Relaxed structures: P63/mmc Be(0001) on P-4m2 InGaP2(100) [zincblende (110)]

10 cells of Be(0001) on 2 of InGaP2(100), with [1-100] along [010]; the film is strained by +1.7% and +1.0% in the plane and +0.1% along its normal. The learned potential PET-MAD placed the film on the substrate, for up to three pairs of terminations. DFT then relaxed up to 6 Å on each side of the interface, with the rest of the substrate held and the rest of the film rigid, and the same atoms of each slab alone.

The interface (Be60Ga12In12P24), relaxed in r2SCAN+rVV10:
108
Lattice="3.9847 0 0 0 11.4185 0 0 0 46.08" pbc="T T F"
P 1.987 3.951 6.566
P 1.987 9.66 6.566
In 3.978 5.305 7.133
In 3.978 11.014 7.133
P 0.001 1.534 8.706
Ga 1.994 2.845 8.676
P 0.001 7.243 8.706
Ga 1.994 8.554 8.676
P 1.992 4.134 10.706
In 0.001 5.697 10.738
P 1.992 9.843 10.706
In 0.001 11.406 10.738
P 0 1.548 12.707
Ga 1.992 2.855 12.707
P 0 7.257 12.707
Ga 1.992 8.564 12.707
In 0 0 14.699
P 1.992 4.161 14.699
In 0 5.709 14.699
P 1.992 9.87 14.699
P 0 1.548 16.691
Ga 1.992 2.855 16.691
P 0 7.257 16.691
Ga 1.992 8.564 16.691
In 0 0 18.684
P 1.992 4.161 18.684
In 0 5.709 18.684
P 1.992 9.87 18.684
P 0 1.548 20.676
Ga 1.992 2.855 20.676
P 0 7.257 20.676
Ga 1.992 8.564 20.676
In 0 0 22.669
P 1.992 4.161 22.669
In 0 5.709 22.669
P 1.992 9.87 22.669
Ga 1.978 2.84 24.63
Ga 2.004 8.556 24.637
P 3.98 1.55 24.674
P 0.003 7.259 24.678
P 1.893 4.193 26.571
P 2.087 9.921 26.576
In 0.089 0.022 26.692
In 3.889 5.713 26.686
Ga 1.848 3.039 28.584
P 0.166 7.313 28.631
Ga 2.135 8.722 28.566
P 3.815 1.614 28.662
Be 3.03 0.639 30.524
Be 1.013 6.396 30.528
Be 0.989 1.804 30.595
Be 1.033 4.157 30.605
Be 3.006 5.242 30.597
Be 3.051 7.547 30.595
Be 2.987 9.826 30.619
Be 1.023 10.907 30.6
Be 2.993 3.032 30.655
Be 1.042 8.726 30.664
Be 1.681 0.694 32.353
Be 3.66 1.841 32.383
Be 1.668 2.988 32.405
Be 3.674 4.119 32.412
Be 1.707 5.239 32.386
Be 3.704 6.385 32.379
Be 1.701 7.536 32.37
Be 3.703 8.697 32.388
Be 1.716 9.84 32.43
Be 3.705 10.974 32.381
Be 3.007 0.688 34.161
Be 1.014 1.833 34.164
Be 3.004 2.986 34.175
Be 1.016 4.123 34.188
Be 3.011 5.255 34.18
Be 1.03 6.399 34.162
Be 3.021 7.549 34.163
Be 1.027 8.686 34.177
Be 3.026 9.832 34.187
Be 1.021 10.975 34.179
Be 1.692 0.694 35.964
Be 3.685 1.836 35.964
Be 1.692 2.978 35.964
Be 3.685 4.12 35.964
Be 1.692 5.262 35.964
Be 3.685 6.404 35.964
Be 1.692 7.546 35.964
Be 3.685 8.687 35.964
Be 1.692 9.829 35.964
Be 3.685 10.971 35.964
Be 3.014 0.694 37.748
Be 1.022 1.836 37.748
Be 3.014 2.978 37.748
Be 1.022 4.12 37.748
Be 3.014 5.262 37.748
Be 1.022 6.404 37.748
Be 3.014 7.545 37.748
Be 1.022 8.687 37.748
Be 3.014 9.829 37.748
Be 1.022 10.971 37.748
Be 1.691 0.692 39.572
Be 3.683 1.833 39.572
Be 1.691 2.975 39.572
Be 3.683 4.117 39.572
Be 1.691 5.259 39.572
Be 3.683 6.401 39.572
Be 1.691 7.543 39.572
Be 3.683 8.685 39.572
Be 1.691 9.826 39.572
Be 3.683 10.968 39.572

The strained slab of P63/mmc Be(0001) alone (Be60), relaxed in r2SCAN+rVV10:
60
Lattice="3.9847 0 0 0 11.4185 0 0 0 22.4" pbc="T T F"
Be 3.038 0.712 6.665
Be 1.046 1.854 6.665
Be 3.038 2.996 6.665
Be 1.046 4.138 6.665
Be 3.038 5.279 6.665
Be 1.046 6.421 6.665
Be 3.038 7.563 6.665
Be 1.046 8.705 6.665
Be 3.038 9.847 6.665
Be 1.046 10.989 6.665
Be 1.686 0.712 8.486
Be 3.678 1.854 8.486
Be 1.686 2.996 8.486
Be 3.678 4.137 8.486
Be 1.686 5.279 8.486
Be 3.678 6.421 8.486
Be 1.686 7.563 8.486
Be 3.678 8.705 8.486
Be 1.686 9.847 8.486
Be 3.678 10.988 8.486
Be 3.019 0.712 10.287
Be 1.027 1.854 10.287
Be 3.019 2.996 10.287
Be 1.027 4.137 10.287
Be 3.019 5.279 10.287
Be 1.027 6.421 10.287
Be 3.019 7.563 10.287
Be 1.027 8.705 10.287
Be 3.019 9.847 10.287
Be 1.027 10.989 10.287
Be 1.691 0.712 12.09
Be 3.683 1.854 12.09
Be 1.691 2.995 12.09
Be 3.683 4.137 12.09
Be 1.691 5.279 12.09
Be 3.683 6.421 12.09
Be 1.691 7.563 12.09
Be 3.683 8.705 12.09
Be 1.691 9.847 12.09
Be 3.683 10.988 12.09
Be 3.013 0.712 13.874
Be 1.02 1.853 13.874
Be 3.013 2.995 13.874
Be 1.02 4.137 13.874
Be 3.013 5.279 13.874
Be 1.02 6.421 13.874
Be 3.013 7.563 13.874
Be 1.02 8.704 13.874
Be 3.013 9.846 13.874
Be 1.02 10.988 13.874
Be 1.689 0.709 15.698
Be 3.682 1.851 15.698
Be 1.689 2.993 15.698
Be 3.682 4.135 15.698
Be 1.689 5.276 15.698
Be 3.682 6.418 15.698
Be 1.689 7.56 15.698
Be 3.682 8.702 15.698
Be 1.689 9.844 15.698
Be 3.682 10.986 15.698

The interface (Be60Ga12In12P24), relaxed in r2SCAN+rVV10:
108
Lattice="3.9847 0 0 0 11.4185 0 0 0 48" pbc="T T F"
P 3.98 1.449 7.401
P 3.98 7.159 7.401
Ga 1.989 2.497 8.095
Ga 1.989 8.206 8.095
In 0.002 0.016 9.538
In 0.002 5.725 9.538
P 1.992 4.179 9.713
P 1.992 9.888 9.713
P 0.002 1.523 11.622
P 0.002 7.232 11.622
Ga 1.995 2.837 11.686
Ga 1.995 8.547 11.686
In 0 0 13.645
P 1.992 4.161 13.645
In 0 5.709 13.645
P 1.992 9.87 13.645
P 0 1.548 15.637
Ga 1.992 2.855 15.637
P 0 7.257 15.637
Ga 1.992 8.564 15.637
In 0 0 17.629
P 1.992 4.161 17.629
In 0 5.709 17.629
P 1.992 9.87 17.629
P 0 1.548 19.622
Ga 1.992 2.855 19.622
P 0 7.257 19.622
Ga 1.992 8.564 19.622
In 0 0 21.614
P 1.992 4.161 21.614
In 0 5.709 21.614
P 1.992 9.87 21.614
P 0 1.548 23.606
Ga 1.992 2.855 23.606
P 0 7.257 23.606
Ga 1.992 8.564 23.606
P 1.98 4.157 25.601
In 3.975 5.695 25.587
P 2.01 9.872 25.596
In 0.015 11.406 25.585
P 3.93 1.576 27.543
P 0.065 7.301 27.534
Ga 1.942 2.857 27.598
Ga 2.053 8.577 27.593
In 0.093 5.855 29.539
In 3.904 0.141 29.557
P 2.116 4.179 29.567
P 1.876 9.869 29.591
Be 2.99 3.296 31.541
Be 1.063 8.975 31.535
Be 1.05 4.436 31.637
Be 2.992 10.129 31.631
Be 0.989 2.119 31.678
Be 3.041 7.798 31.671
Be 2.979 1.054 31.76
Be 3.014 5.62 31.802
Be 1.02 6.726 31.763
Be 1.008 11.343 31.807
Be 1.712 3.278 33.436
Be 3.694 4.423 33.444
Be 3.694 9.006 33.413
Be 1.677 1.02 33.528
Be 3.695 2.136 33.483
Be 1.701 5.585 33.49
Be 3.711 6.733 33.529
Be 1.726 7.867 33.46
Be 1.686 10.15 33.456
Be 3.659 11.305 33.505
Be 3.016 3.293 35.238
Be 1.026 4.441 35.243
Be 1.017 8.998 35.233
Be 3.011 10.144 35.242
Be 3.01 1.014 35.285
Be 1.016 2.15 35.267
Be 3.02 5.581 35.267
Be 1.035 6.724 35.28
Be 3.016 7.867 35.26
Be 1.014 11.296 35.269
Be 1.694 1.012 37.05
Be 3.687 2.154 37.05
Be 1.694 3.296 37.05
Be 3.687 4.438 37.05
Be 1.694 5.58 37.05
Be 3.687 6.721 37.05
Be 1.694 7.863 37.05
Be 3.687 9.005 37.05
Be 1.694 10.147 37.05
Be 3.687 11.289 37.05
Be 3.016 1.012 38.834
Be 1.024 2.154 38.834
Be 3.016 3.296 38.834
Be 1.024 4.438 38.834
Be 3.016 5.58 38.834
Be 1.024 6.721 38.834
Be 3.016 7.863 38.834
Be 1.024 9.005 38.834
Be 3.016 10.147 38.834
Be 1.024 11.289 38.834
Be 1.693 1.01 40.658
Be 3.685 2.151 40.658
Be 1.693 3.293 40.658
Be 3.685 4.435 40.658
Be 1.693 5.577 40.658
Be 3.685 6.719 40.658
Be 1.693 7.861 40.658
Be 3.685 9.002 40.658
Be 1.693 10.144 40.658
Be 3.685 11.286 40.658
